Relaxed surfaces of Hf5ZrOs4 (P4/mmm)

Miller indices refer to the conventional cell with roughly a = 3.3 Å, c = 17.3 Å. A slab's termination, or an adsorbate's site, needn't be the most stable one. Unless it was free, the lattice is the bulk crystal's, which may come from another functional.

A (001) slab with H added as an adsorbate (HHf20Os16Zr4), relaxed in r2SCAN with the first 28 atoms held:
41
Lattice="6.489 0 0 0 6.489 0 0 0 30.0948" pbc="T T F"
Zr 1.622 1.622 6.345
Zr 4.867 1.622 6.345
Zr 1.622 4.867 6.345
Zr 4.867 4.867 6.345
Hf 0 0 8.357
Hf 3.244 0 8.357
Hf 0 3.244 8.357
Hf 3.244 3.244 8.357
Os 1.622 1.622 9.98
Os 4.867 1.622 9.98
Os 1.622 4.867 9.98
Os 4.867 4.867 9.98
Hf 0 0 11.613
Hf 3.244 0 11.613
Hf 0 3.244 11.613
Hf 3.244 3.244 11.613
Os 1.622 1.622 13.235
Os 4.867 1.622 13.235
Os 1.622 4.867 13.235
Os 4.867 4.867 13.235
Hf 0 0 14.86
Hf 3.244 0 14.86
Hf 0 3.244 14.86
Hf 3.244 3.244 14.86
Os 1.622 1.622 16.485
Os 4.867 1.622 16.485
Os 1.622 4.867 16.485
Os 4.867 4.867 16.485
Hf 0 0.003 18.109
Hf 3.244 0.005 18.083
Hf 0 3.242 18.109
Hf 3.244 3.24 18.083
Os 1.627 1.622 19.794
Os 4.862 1.622 19.794
Os 1.619 4.867 19.789
Os 4.87 4.867 19.789
Hf 3.244 0.034 21.253
Hf 3.244 3.21 21.253
Hf 0 3.331 21.386
Hf 0 6.403 21.386
H 0 4.867 22.688

A (001) slab with H added as an adsorbate (HHf20Os16Zr4), relaxed in r2SCAN with the first 32 atoms held:
41
Lattice="6.489 0 0 0 6.489 0 0 0 30.0948" pbc="T T F"
Hf 0 0 6.288
Hf 3.244 0 6.288
Hf 0 3.244 6.288
Hf 3.244 3.244 6.288
Os 1.622 1.622 7.783
Os 4.867 1.622 7.783
Os 1.622 4.867 7.783
Os 4.867 4.867 7.783
Hf 0 0 9.487
Hf 3.244 0 9.487
Hf 0 3.244 9.487
Hf 3.244 3.244 9.487
Os 1.622 1.622 11.11
Os 4.867 1.622 11.11
Os 1.622 4.867 11.11
Os 4.867 4.867 11.11
Hf 0 0 12.735
Hf 3.244 0 12.735
Hf 0 3.244 12.735
Hf 3.244 3.244 12.735
Os 1.622 1.622 14.36
Os 4.867 1.622 14.36
Os 1.622 4.867 14.36
Os 4.867 4.867 14.36
Hf 0 0 15.982
Hf 3.244 0 15.982
Hf 0 3.244 15.982
Hf 3.244 3.244 15.982
Os 1.622 1.622 17.615
Os 4.867 1.622 17.615
Os 1.622 4.867 17.615
Os 4.867 4.867 17.615
Hf 0 0 19.232
Hf 3.244 0 19.24
Hf 0 3.244 19.24
Hf 3.244 3.244 19.249
Zr 1.625 1.625 21.265
Zr 4.864 1.625 21.265
Zr 1.625 4.864 21.265
Zr 4.864 4.864 21.265
H 0 0 21.362
